Relaxed structures from a DFT study of N on O's site in amorphous In-Zn oxide (In:Zn = 5:1)

They can include metastable forms and reference structures, such as a clean host or a free molecule. Learned potentials proposed many of the starting structures, and made any amorphous part.

A periodic cell (In60NO101Zn12, net moment 1 μB), relaxed in r2SCAN:
174
Lattice="13.2563 0 0 0 13.2563 0 0 0 13.2563" pbc="T T T"
O 2.459 1.947 0.063
O 9.913 1.552 0.171
In 11.872 6.162 0.155
In 1.398 8.473 0.204
O 3.101 12.417 0.231
In 1.113 3.531 0.51
O 10.665 11.985 0.599
In 11.786 0.707 0.846
O 9.774 5.999 0.944
O 7.211 7.315 0.876
O 11.416 8.152 0.887
O 3.023 9.666 0.907
In 4.045 5.146 1
O 0.105 10.008 1.015
O 7.749 3.581 1.132
Zn 9.311 8.116 1.139
O 0.514 13.062 1.101
In 4.144 1.074 1.178
In 1.662 11.34 1.46
In 6.316 11.151 1.552
O 13.068 2.38 1.77
In 9.244 2.304 2.034
O 4.723 3.164 2.002
O 2.279 4.426 1.965
O 12.798 5.384 2.077
O 1.249 7.843 2.303
O 4.387 6.721 2.41
O 5.264 12.919 2.386
O 7.974 11.801 2.627
O 10.642 0.689 2.705
In 3.5 8.863 2.734
In 10.059 11.749 2.701
Zn 1.269 5.971 2.798
In 12.435 8.564 2.758
O 5.569 9.558 2.835
In 0.842 0.85 2.915
O 2.901 1.189 2.944
In 6.608 7.299 2.861
In 6.558 3.645 2.961
O 8.715 7.816 3.001
O 10.701 9.811 2.955
O 10.252 3.803 3.131
In 9.601 5.817 3.065
O 7.591 1.859 3.269
In 12.31 3.729 3.266
O 2.613 11.019 3.312
O 7.535 5.396 3.426
In 3.256 3.353 3.57
O 13.044 12.414 3.659
In 7.011 13.22 3.807
O 11.222 7.119 4.026
In 3.865 12.8 4.156
O 12.999 1.884 4.426
O 2.273 5.238 4.393
O 5.037 4.263 4.49
O 3.057 8.207 4.599
In 9.708 8.774 4.574
In 11.514 0.358 4.702
In 4.034 6.37 4.694
O 13.102 9.271 4.71
In 1.022 11.15 4.765
O 10.256 12.028 4.779
N 5.925 7.489 4.891
O 5.632 11.807 4.886
In 5.993 9.711 5.005
O 12.557 4.591 5.21
O 2.309 2.7 5.317
O 8.037 9.885 5.265
O 2.137 12.848 5.303
O 4.856 0.992 5.537
Zn 1.401 8.215 5.477
O 7.908 0.105 5.691
O 8.032 3.722 6.035
In 11.749 6.458 6.02
In 0.99 1.142 6.088
In 1.278 4.469 6.147
O 10.602 1.706 6.17
In 6.128 4.691 6.196
O 9.576 7.013 6.155
In 8.999 11.45 6.323
Zn 11.65 3.329 6.501
O 0.904 6.568 6.474
O 10.345 9.684 6.516
O 4.692 9.392 6.62
O 1.385 10.032 6.562
O 12.755 12.949 6.619
In 8.489 1.845 6.738
In 3.734 2.219 6.786
O 4.288 6.085 6.833
In 5.974 12.884 6.772
In 12.413 9.725 6.884
O 0.07 2.693 7.247
In 8.94 5.224 7.199
O 7.036 6.072 7.418
O 10.977 4.874 7.469
O 5.155 3.461 7.594
In 5.531 7.677 7.598
O 12.115 7.804 7.63
O 7.402 11.633 7.739
In 9.117 8.313 7.772
In 3.137 10.193 7.819
O 2.415 0.973 7.857
O 2.399 3.82 7.857
In 11.268 0.636 7.951
O 6.943 1.084 8.051
O 4.65 11.857 8.074
O 10.055 12.142 8.146
O 7.16 8.749 8.302
Zn 0.527 12.374 8.269
In 0.711 7.114 8.496
O 9.512 1.528 8.69
In 3.866 5.046 8.651
O 12.602 10.791 8.693
In 1.18 2.27 9.04
O 7.814 3.84 8.998
O 9.239 6.406 9.085
O 1.697 8.809 9.106
In 6.194 10.496 9.083
O 2.044 11.546 9.096
O 4.513 9.199 9.231
O 12.872 0.653 9.274
In 6.114 2.602 9.262
In 8.335 12.97 9.26
In 3.586 12.955 9.538
O 13.075 5.689 9.624
O 5.308 6.375 9.568
O 9.674 9.155 9.571
In 11.068 5.462 9.688
In 7.308 5.758 9.835
O 2.471 6.256 9.767
In 10.78 10.824 9.772
O 4.996 1.161 10.162
O 4.634 3.877 10.347
O 10.917 3.498 10.385
In 0.71 10.276 10.397
O 7.605 11.298 10.424
In 9.025 2.757 10.459
In 3.323 8.064 10.456
O 2.341 0.987 10.656
O 1.087 3.31 10.768
O 10.347 12.561 10.919
O 7.936 0.974 11.025
O 4.774 11.827 10.986
Zn 12.2 13.157 10.979
In 1.16 5.368 11.248
In 9.495 7.967 11.221
O 11.976 9.762 11.231
Zn 12.417 2.982 11.411
In 3.546 2.526 11.518
Zn 4.685 5.541 11.47
O 7.613 7.01 11.526
Zn 6.018 0.068 11.617
O 7.816 4.068 11.624
O 10.795 6.438 11.557
O 0.361 11.963 11.582
O 2.279 9.521 11.684
O 4.294 7.352 12.173
Zn 7.624 10.524 12.173
O 12.69 1.282 12.281
In 1.442 0.266 12.425
O 2.878 4.611 12.484
O 0.547 6.931 12.522
In 3.941 10.682 12.465
In 9.095 13.104 12.556
O 12.875 4.42 12.656
Zn 6.046 7.907 12.736
O 5.274 1.652 12.761
O 9.22 9.416 12.794
Zn 6.544 3.088 12.88
O 5.73 4.962 13.062
O 5.901 9.914 13.059
O 7.234 12.309 13.091
In 7.946 5.488 13.231
In 11.473 10.108 13.198

A periodic cell (In60NO101Zn12, net moment 1 μB), relaxed in HSE06:
174
Lattice="13.2563 0 0 0 13.2563 0 0 0 13.2563" pbc="T T T"
O 2.45 1.955 0.062
In 11.886 6.172 0.149
O 9.913 1.523 0.201
In 1.348 8.486 0.237
O 3.068 12.417 0.273
In 1.109 3.537 0.523
O 10.663 11.97 0.62
In 11.786 0.697 0.86
O 9.782 5.997 0.922
O 7.212 7.301 0.873
O 11.416 8.166 0.889
O 2.984 9.651 0.933
In 4.04 5.147 0.991
O 0.091 10.038 1.007
O 7.756 3.567 1.112
Zn 9.32 8.112 1.131
O 0.503 13.069 1.111
In 4.127 1.08 1.186
In 1.639 11.347 1.489
In 6.32 11.178 1.556
O 13.078 2.38 1.779
In 9.245 2.295 2.038
O 4.719 3.176 2.005
O 2.283 4.435 1.959
O 12.787 5.356 2.075
O 1.151 7.845 2.314
O 4.384 6.728 2.378
O 5.265 12.941 2.39
O 7.971 11.831 2.623
O 10.652 0.678 2.712
In 3.556 8.88 2.73
In 10.048 11.746 2.714
Zn 1.254 5.975 2.792
In 6.644 7.244 2.844
In 12.405 8.575 2.786
O 5.562 9.621 2.841
In 0.848 0.86 2.915
O 2.898 1.205 2.947
In 6.561 3.636 2.937
In 9.628 5.805 3.032
O 8.736 7.789 2.995
O 10.687 9.812 2.994
O 10.261 3.796 3.109
O 7.584 1.854 3.246
In 12.31 3.719 3.269
O 2.61 11.052 3.32
O 7.57 5.362 3.371
In 3.264 3.379 3.57
O 13.077 12.43 3.682
In 7.008 13.226 3.813
O 11.22 7.111 4.035
In 3.866 12.818 4.161
O 12.996 1.885 4.422
O 2.294 5.245 4.388
O 5.059 4.275 4.476
O 3.042 8.21 4.557
In 9.688 8.753 4.584
In 11.525 0.354 4.699
In 4.034 6.39 4.704
O 13.096 9.311 4.739
N 5.888 7.531 4.783
In 1.049 11.171 4.787
O 10.248 12.05 4.783
O 5.623 11.818 4.895
In 5.991 9.718 5.011
O 12.568 4.599 5.209
O 8.035 9.89 5.241
O 2.312 2.713 5.304
O 2.148 12.874 5.312
Zn 1.406 8.234 5.479
O 4.843 0.986 5.564
O 7.899 0.114 5.687
In 11.745 6.448 6.019
In 0.981 1.155 6.08
O 8.042 3.696 6.068
In 1.291 4.479 6.136
O 10.616 1.692 6.182
In 6.129 4.642 6.193
O 9.597 7.025 6.174
In 8.998 11.44 6.31
Zn 11.661 3.329 6.511
O 0.946 6.568 6.485
O 10.335 9.682 6.522
O 1.425 10.038 6.563
O 12.763 12.956 6.615
In 8.503 1.825 6.747
O 4.739 9.378 6.662
In 3.704 2.211 6.782
O 4.304 6.091 6.831
In 5.971 12.885 6.776
In 12.409 9.727 6.864
O 0.091 2.708 7.234
In 8.93 5.236 7.188
O 7.045 6.092 7.276
O 10.964 4.878 7.463
O 5.135 3.439 7.578
In 5.552 7.641 7.642
O 12.147 7.806 7.586
O 7.409 11.63 7.709
O 2.405 3.833 7.841
In 9.134 8.304 7.787
In 3.163 10.185 7.829
In 11.259 0.598 7.941
O 2.395 0.983 7.861
O 6.95 1.067 8.054
O 4.667 11.857 8.105
O 10.043 12.123 8.157
O 7.183 8.737 8.282
Zn 0.537 12.377 8.272
In 0.719 7.124 8.486
In 3.869 5.043 8.64
O 9.515 1.504 8.684
O 12.605 10.782 8.675
In 1.174 2.274 9.029
O 7.776 3.812 8.999
In 6.204 10.466 9.013
O 9.219 6.362 9.085
O 1.69 8.808 9.127
O 2.062 11.54 9.088
In 6.086 2.582 9.235
O 12.856 0.655 9.256
O 4.52 9.18 9.252
In 8.322 12.954 9.254
O 5.379 6.307 9.531
O 13.063 5.755 9.646
O 9.707 9.128 9.58
In 3.584 12.944 9.574
In 11.067 5.462 9.695
O 2.497 6.257 9.78
In 10.799 10.807 9.767
In 7.342 5.689 9.917
O 5.007 1.148 10.163
O 4.611 3.856 10.333
In 9.011 2.744 10.43
O 10.882 3.517 10.407
In 0.722 10.291 10.398
O 7.531 11.304 10.397
In 3.293 8.086 10.475
O 2.346 1.007 10.669
O 1.024 3.33 10.723
O 10.357 12.517 10.935
O 7.97 0.964 11.023
Zn 12.205 13.161 10.974
O 4.701 11.868 11.068
In 1.157 5.368 11.242
In 9.495 7.964 11.237
O 12.001 9.799 11.24
Zn 12.398 2.987 11.424
In 3.56 2.514 11.528
Zn 4.658 5.53 11.454
O 7.638 7.001 11.544
O 0.398 11.993 11.546
Zn 6.01 0.056 11.629
O 7.824 4.09 11.607
O 10.814 6.46 11.55
O 2.264 9.522 11.71
O 4.317 7.351 12.128
Zn 7.593 10.532 12.155
O 12.671 1.276 12.292
In 1.437 0.277 12.437
O 2.874 4.603 12.476
O 0.569 6.92 12.547
In 3.904 10.686 12.509
In 9.113 13.1 12.553
O 12.89 4.426 12.663
Zn 6.042 7.914 12.744
O 5.258 1.655 12.772
O 9.21 9.417 12.779
Zn 6.532 3.098 12.876
O 5.72 4.961 13.054
O 5.876 9.934 13.082
O 7.262 12.305 13.086
In 7.947 5.478 13.242
In 11.467 10.114 13.195

A periodic cell (In60NO101Zn12, charge -1), relaxed in r2SCAN:
174
Lattice="13.2563 0 0 0 13.2563 0 0 0 13.2563" pbc="T T T"
O 2.484 1.932 0.029
In 7.937 5.481 0.001
O 9.923 1.524 0.174
In 11.881 6.139 0.199
In 1.386 8.483 0.199
O 3.103 12.417 0.201
In 1.146 3.503 0.492
O 10.671 11.963 0.61
In 11.802 0.685 0.848
O 7.171 7.27 0.931
O 11.408 8.132 0.908
O 3.017 9.68 0.89
In 4.016 5.206 0.961
O 9.759 5.979 0.985
O 0.092 10.015 1.006
O 7.739 3.56 1.137
O 0.535 13.072 1.084
In 4.142 1.049 1.164
Zn 9.304 8.097 1.2
In 1.659 11.343 1.443
In 6.322 11.103 1.551
O 13.088 2.376 1.767
O 4.684 3.159 1.927
In 9.251 2.27 2.03
O 2.258 4.452 1.965
O 12.763 5.411 2.139
O 4.334 6.77 2.339
O 1.216 7.856 2.302
O 5.268 12.876 2.356
O 7.981 11.748 2.629
O 10.661 0.661 2.711
In 3.489 8.823 2.698
In 10.065 11.726 2.716
Zn 1.269 5.99 2.802
In 12.401 8.548 2.781
O 5.578 9.494 2.837
In 0.871 0.846 2.912
O 2.923 1.181 2.937
In 6.506 3.52 2.923
In 6.527 7.247 2.9
O 10.622 9.753 2.944
O 8.669 7.721 3.048
O 10.265 3.763 3.114
In 9.611 5.767 3.102
O 7.597 1.779 3.233
In 12.323 3.702 3.276
O 2.609 11.048 3.288
O 7.532 5.258 3.522
In 3.295 3.429 3.553
O 13.066 12.401 3.64
In 6.99 13.154 3.801
O 11.184 7.108 4.082
In 3.87 12.768 4.137
O 13.034 1.868 4.427
O 2.312 5.304 4.415
O 5.099 4.119 4.518
O 2.954 8.357 4.596
In 9.659 8.719 4.602
In 11.554 0.333 4.71
O 13.04 9.307 4.711
In 1.035 11.141 4.762
O 10.295 11.989 4.795
In 3.923 6.552 4.935
N 5.925 7.271 4.944
O 5.628 11.736 4.869
In 5.949 9.575 5.012
O 12.52 4.571 5.222
O 2.326 2.735 5.273
O 7.995 9.839 5.279
O 2.16 12.824 5.32
O 4.894 0.962 5.468
Zn 1.311 8.229 5.479
In 6.595 5.227 5.571
O 7.928 0.072 5.663
O 8.185 3.781 5.995
In 1.073 1.152 6.099
In 1.255 4.478 6.126
In 11.703 6.433 6.087
O 10.611 1.689 6.155
O 9.533 6.933 6.234
In 8.988 11.421 6.314
O 0.802 6.572 6.428
Zn 11.643 3.316 6.528
O 10.304 9.644 6.534
In 3.885 2.375 6.639
O 1.345 10.039 6.576
O 12.784 12.968 6.605
In 8.481 1.857 6.659
O 4.731 9.422 6.676
In 5.967 12.857 6.734
In 12.378 9.716 6.894
O 3.883 6.53 7.064
O 0.091 2.684 7.227
In 8.921 5.135 7.401
O 5.193 3.679 7.486
O 7 6.048 7.475
O 10.996 4.848 7.552
In 5.536 7.689 7.69
O 12.112 7.809 7.675
O 7.406 11.65 7.744
O 2.571 1.099 7.803
O 2.374 3.912 7.828
In 9.088 8.273 7.812
In 3.132 10.174 7.823
In 11.273 0.634 7.942
O 6.932 1.12 7.968
O 4.662 11.863 8.062
O 10.063 12.133 8.138
Zn 0.513 12.363 8.249
O 7.161 8.77 8.372
In 0.763 7.097 8.471
In 3.905 5.096 8.582
O 9.503 1.53 8.662
O 12.59 10.795 8.696
In 1.257 2.319 8.994
O 7.849 3.844 9.017
In 6.062 2.675 9.093
O 1.709 8.814 9.098
In 6.181 10.531 9.101
O 2.054 11.579 9.062
O 12.896 0.667 9.248
O 9.233 6.399 9.194
In 8.335 12.987 9.228
O 4.506 9.246 9.3
In 3.609 13.014 9.467
O 13.083 5.738 9.649
O 5.313 6.403 9.647
O 9.687 9.132 9.596
In 11.091 5.46 9.751
O 2.478 6.25 9.812
In 10.771 10.816 9.781
In 7.283 5.732 9.914
O 5.053 1.198 10.116
O 4.628 3.89 10.307
O 10.896 3.494 10.426
In 0.717 10.279 10.376
O 7.629 11.311 10.425
In 9.011 2.732 10.465
In 3.328 8.05 10.472
O 2.368 1.014 10.623
O 1.037 3.314 10.737
O 10.377 12.557 10.921
Zn 12.224 13.168 10.948
O 7.964 0.943 11.028
O 4.785 11.863 10.962
In 9.486 7.942 11.244
O 11.988 9.767 11.238
In 1.16 5.362 11.254
Zn 12.421 2.969 11.409
In 3.616 2.506 11.496
Zn 4.65 5.534 11.453
O 0.387 11.973 11.548
Zn 6.049 0.08 11.578
O 7.82 4.079 11.629
O 10.802 6.431 11.614
O 7.603 7.01 11.586
O 2.274 9.525 11.675
O 4.251 7.327 12.228
Zn 7.627 10.509 12.167
O 12.699 1.269 12.28
In 1.459 0.271 12.39
In 3.942 10.696 12.428
O 2.869 4.58 12.477
O 0.556 6.903 12.568
In 9.111 13.071 12.554
O 5.296 1.627 12.749
O 12.88 4.4 12.683
Zn 6.012 7.88 12.785
O 9.211 9.39 12.825
Zn 6.532 3.093 12.863
O 5.717 4.951 13.043
O 5.891 9.897 13.042
O 7.253 12.28 13.098
In 11.459 10.081 13.202

A periodic cell (In60NO101Zn12, charge -1), relaxed in HSE06:
174
Lattice="13.2563 0 0 0 13.2563 0 0 0 13.2563" pbc="T T T"
O 2.48 1.939 0.028
In 7.936 5.473 0.008
O 9.925 1.501 0.199
In 11.895 6.151 0.197
In 1.34 8.498 0.226
O 3.07 12.417 0.244
In 1.156 3.517 0.509
O 10.672 11.95 0.63
In 11.805 0.679 0.862
O 7.177 7.264 0.925
O 11.404 8.148 0.913
O 2.977 9.671 0.915
In 4.015 5.191 0.952
O 9.762 5.982 0.969
O 0.081 10.043 0.996
O 7.747 3.559 1.129
O 0.524 13.081 1.096
In 4.128 1.052 1.174
Zn 9.301 8.092 1.188
In 1.637 11.351 1.475
In 6.326 11.123 1.552
O 13.102 2.385 1.774
O 4.684 3.166 1.93
In 9.257 2.265 2.033
O 2.27 4.455 1.98
O 12.76 5.395 2.14
O 4.342 6.798 2.252
O 1.138 7.86 2.316
O 5.271 12.886 2.356
O 7.978 11.765 2.623
O 10.671 0.658 2.714
In 3.535 8.815 2.682
In 10.056 11.723 2.724
Zn 1.266 5.994 2.801
In 12.374 8.556 2.805
O 5.584 9.519 2.836
In 0.877 0.863 2.913
O 2.924 1.188 2.941
In 6.515 3.508 2.905
In 6.525 7.247 2.873
O 8.673 7.71 3.043
O 10.619 9.759 2.983
O 10.27 3.768 3.091
In 9.619 5.768 3.073
O 7.591 1.765 3.196
In 12.321 3.702 3.275
O 2.601 11.082 3.3
O 7.55 5.249 3.49
In 3.321 3.455 3.569
O 13.091 12.424 3.659
In 6.99 13.153 3.802
O 11.175 7.103 4.089
In 3.868 12.779 4.143
O 13.03 1.875 4.42
O 2.35 5.32 4.425
O 5.146 4.103 4.497
O 2.949 8.358 4.557
In 9.643 8.704 4.607
In 11.561 0.337 4.705
O 13.037 9.343 4.733
In 1.052 11.169 4.782
O 10.281 12.018 4.793
N 5.91 7.275 4.883
O 5.622 11.742 4.869
In 3.919 6.588 4.982
In 5.958 9.57 5.011
O 12.533 4.581 5.222
O 7.997 9.849 5.25
O 2.333 2.751 5.27
O 2.163 12.855 5.326
O 4.873 0.947 5.498
In 6.63 5.25 5.498
Zn 1.312 8.254 5.472
O 7.915 0.088 5.656
O 8.197 3.769 6.004
In 1.056 1.166 6.091
In 1.267 4.491 6.119
In 11.695 6.424 6.086
O 10.619 1.678 6.163
O 9.546 6.94 6.25
In 8.99 11.415 6.298
O 0.834 6.581 6.436
Zn 11.649 3.318 6.534
O 10.299 9.645 6.534
O 1.382 10.046 6.57
O 12.786 12.971 6.598
In 8.485 1.852 6.664
In 3.849 2.34 6.655
O 4.774 9.4 6.697
In 5.967 12.857 6.732
In 12.376 9.717 6.875
O 3.913 6.526 7.085
O 0.097 2.689 7.218
In 8.905 5.133 7.401
O 7.003 6.032 7.384
O 5.138 3.623 7.517
O 10.982 4.852 7.552
O 12.131 7.812 7.635
In 5.57 7.646 7.718
O 7.414 11.645 7.707
O 2.531 1.1 7.813
O 2.35 3.934 7.83
In 9.122 8.263 7.826
In 3.156 10.165 7.824
In 11.261 0.602 7.928
O 6.941 1.103 7.973
O 4.676 11.863 8.085
O 10.051 12.117 8.15
O 7.191 8.751 8.34
Zn 0.52 12.368 8.255
In 0.763 7.106 8.465
In 3.905 5.076 8.586
O 9.504 1.509 8.652
O 12.595 10.782 8.678
In 1.241 2.331 8.986
O 7.824 3.818 9.019
In 6.194 10.493 9.019
O 2.069 11.568 9.049
In 6.045 2.649 9.088
O 1.704 8.812 9.107
O 12.872 0.663 9.231
O 9.222 6.364 9.197
In 8.319 12.975 9.215
O 4.517 9.226 9.298
In 3.603 12.995 9.505
O 5.379 6.332 9.617
O 9.707 9.117 9.609
O 13.069 5.805 9.675
In 11.092 5.454 9.759
O 2.498 6.252 9.829
In 10.793 10.801 9.775
In 7.316 5.671 9.982
O 5.06 1.179 10.12
O 4.609 3.866 10.321
In 9.005 2.718 10.439
O 10.87 3.506 10.449
In 0.731 10.291 10.376
O 7.536 11.327 10.395
In 3.305 8.073 10.475
O 2.368 1.028 10.635
O 0.98 3.337 10.699
O 10.387 12.51 10.942
Zn 12.228 13.168 10.945
O 7.998 0.933 11.019
O 4.7 11.9 11.039
O 12.012 9.798 11.245
In 1.157 5.367 11.253
In 9.491 7.936 11.256
Zn 12.406 2.975 11.434
Zn 4.632 5.533 11.436
In 3.633 2.478 11.504
O 0.423 11.998 11.513
Zn 6.044 0.056 11.586
O 7.832 4.081 11.624
O 10.821 6.447 11.61
O 7.632 6.994 11.601
O 2.261 9.523 11.693
Zn 7.598 10.519 12.143
O 4.28 7.34 12.171
O 12.682 1.26 12.291
In 1.454 0.28 12.405
O 2.848 4.583 12.489
In 3.903 10.7 12.471
O 0.569 6.901 12.59
In 9.13 13.071 12.551
O 12.896 4.407 12.697
O 5.288 1.622 12.764
Zn 6.011 7.888 12.79
O 9.204 9.392 12.803
Zn 6.523 3.1 12.867
O 5.711 4.952 13.034
O 5.867 9.921 13.066
O 7.285 12.275 13.088
In 11.454 10.087 13.197
